Relaxed surfaces of Hf3C2S2 (R-3m)

Miller indices refer to the conventional cell with roughly a = 3.4 Å, c = 34.4 Å. A slab's termination, or an adsorbate's site, needn't be the most stable one. Unless it was free, the lattice is the bulk crystal's, which may come from another functional.

A (0001) slab with F added as an adsorbate (8 C, 1 F, 12 Hf and 8 S atoms), relaxed in r2SCAN with the first 16 atoms held:
29
Lattice="6.7679 0 0 -3.3839 5.8611 0 0 0 23.4102" pbc="T T F"
S 0 0 6.25
S 3.384 0 6.25
S -1.692 2.931 6.25
S 1.692 2.931 6.25
Hf 0 1.954 7.81
Hf 3.384 1.954 7.81
Hf -1.692 4.884 7.81
Hf 1.692 4.884 7.81
C 1.692 0.977 9.121
C 5.076 0.977 9.121
C 0 3.907 9.121
C 3.384 3.907 9.121
Hf 0 0 10.455
Hf 3.384 0 10.455
Hf -1.692 2.931 10.455
Hf 1.692 2.931 10.455
C 0.022 1.953 11.802
C 3.414 1.967 11.842
C -1.702 4.887 11.844
C 1.673 4.883 11.827
Hf 5.055 0.918 12.99
Hf 3.307 3.927 13.024
Hf 1.725 1.022 13.08
Hf -0.104 3.891 13.248
F -0.926 2.166 14.399
S 3.507 0.156 14.673
S 1.705 2.969 14.672
S -3.163 5.793 14.915
S -2.118 4.042 15.134

A (0001) slab with F added as an adsorbate (8 C, 1 F, 12 Hf and 8 S atoms), relaxed in r2SCAN with the first 16 atoms held:
29
Lattice="6.7679 0 0 -3.3839 5.8611 0 0 0 23.4102" pbc="T T F"
S 0 0 6.25
S 3.384 0 6.25
S -1.692 2.931 6.25
S 1.692 2.931 6.25
Hf 0 1.954 7.81
Hf 3.384 1.954 7.81
Hf -1.692 4.884 7.81
Hf 1.692 4.884 7.81
C 1.692 0.977 9.121
C 5.076 0.977 9.121
C 0 3.907 9.121
C 3.384 3.907 9.121
Hf 0 0 10.455
Hf 3.384 0 10.455
Hf -1.692 2.931 10.455
Hf 1.692 2.931 10.455
C -0.001 1.953 11.833
C 3.381 1.963 11.84
C -1.669 4.897 11.802
C 1.699 4.877 11.84
Hf 5.048 0.961 13.01
Hf 3.333 3.878 13.001
Hf 1.692 0.965 13.157
Hf -0.011 3.914 13.157
F -2.272 4.55 14.487
S 3.433 0.028 14.674
S 1.851 3.023 14.676
S -0.168 0.668 15.021
S -1.197 2.451 15.021

A (0001) slab with F added as an adsorbate (8 C, 1 F, 12 Hf and 8 S atoms), relaxed in r2SCAN with the first 16 atoms held:
29
Lattice="6.7679 0 0 -3.3839 5.8611 0 0 0 23.4102" pbc="T T F"
S 0 0 6.25
S 3.384 0 6.25
S -1.692 2.931 6.25
S 1.692 2.931 6.25
Hf 0 1.954 7.81
Hf 3.384 1.954 7.81
Hf -1.692 4.884 7.81
Hf 1.692 4.884 7.81
C 1.692 0.977 9.121
C 5.076 0.977 9.121
C 0 3.907 9.121
C 3.384 3.907 9.121
Hf 0 0 10.455
Hf 3.384 0 10.455
Hf -1.692 2.931 10.455
Hf 1.692 2.931 10.455
C 0 1.954 11.794
C 3.384 1.951 11.815
C -1.689 4.886 11.815
C 1.689 4.886 11.815
Hf 1.649 1.001 13.067
Hf 5.118 1.001 13.066
Hf 0 3.858 13.067
Hf 3.384 3.907 13.097
S 3.384 0 14.585
S 0 0.005 14.674
S -1.688 2.928 14.674
S 1.687 2.928 14.674
F 3.383 -0.001 16.19

A (0001) slab (8 C, 12 Hf and 8 S atoms), relaxed in r2SCAN with the first 16 atoms held:
28
Lattice="6.7679 0 0 -3.3839 5.8611 0 0 0 23.4102" pbc="T T F"
S 0 0 6.25
S 3.384 0 6.25
S -1.692 2.931 6.25
S 1.692 2.931 6.25
Hf 0 1.954 7.81
Hf 3.384 1.954 7.81
Hf -1.692 4.884 7.81
Hf 1.692 4.884 7.81
C 1.692 0.977 9.121
C 5.076 0.977 9.121
C 0 3.907 9.121
C 3.384 3.907 9.121
Hf 0 0 10.455
Hf 3.384 0 10.455
Hf -1.692 2.931 10.455
Hf 1.692 2.931 10.455
C 0 1.954 11.79
C 3.384 1.954 11.789
C -1.693 4.885 11.791
C 1.691 4.883 11.789
Hf 1.692 0.977 13.098
Hf 5.074 0.977 13.098
Hf 0 3.907 13.098
Hf 3.383 3.908 13.097
S 1.692 2.93 14.661
S 5.076 2.927 14.661
S -3.383 5.859 14.661
S -0.001 5.86 14.661
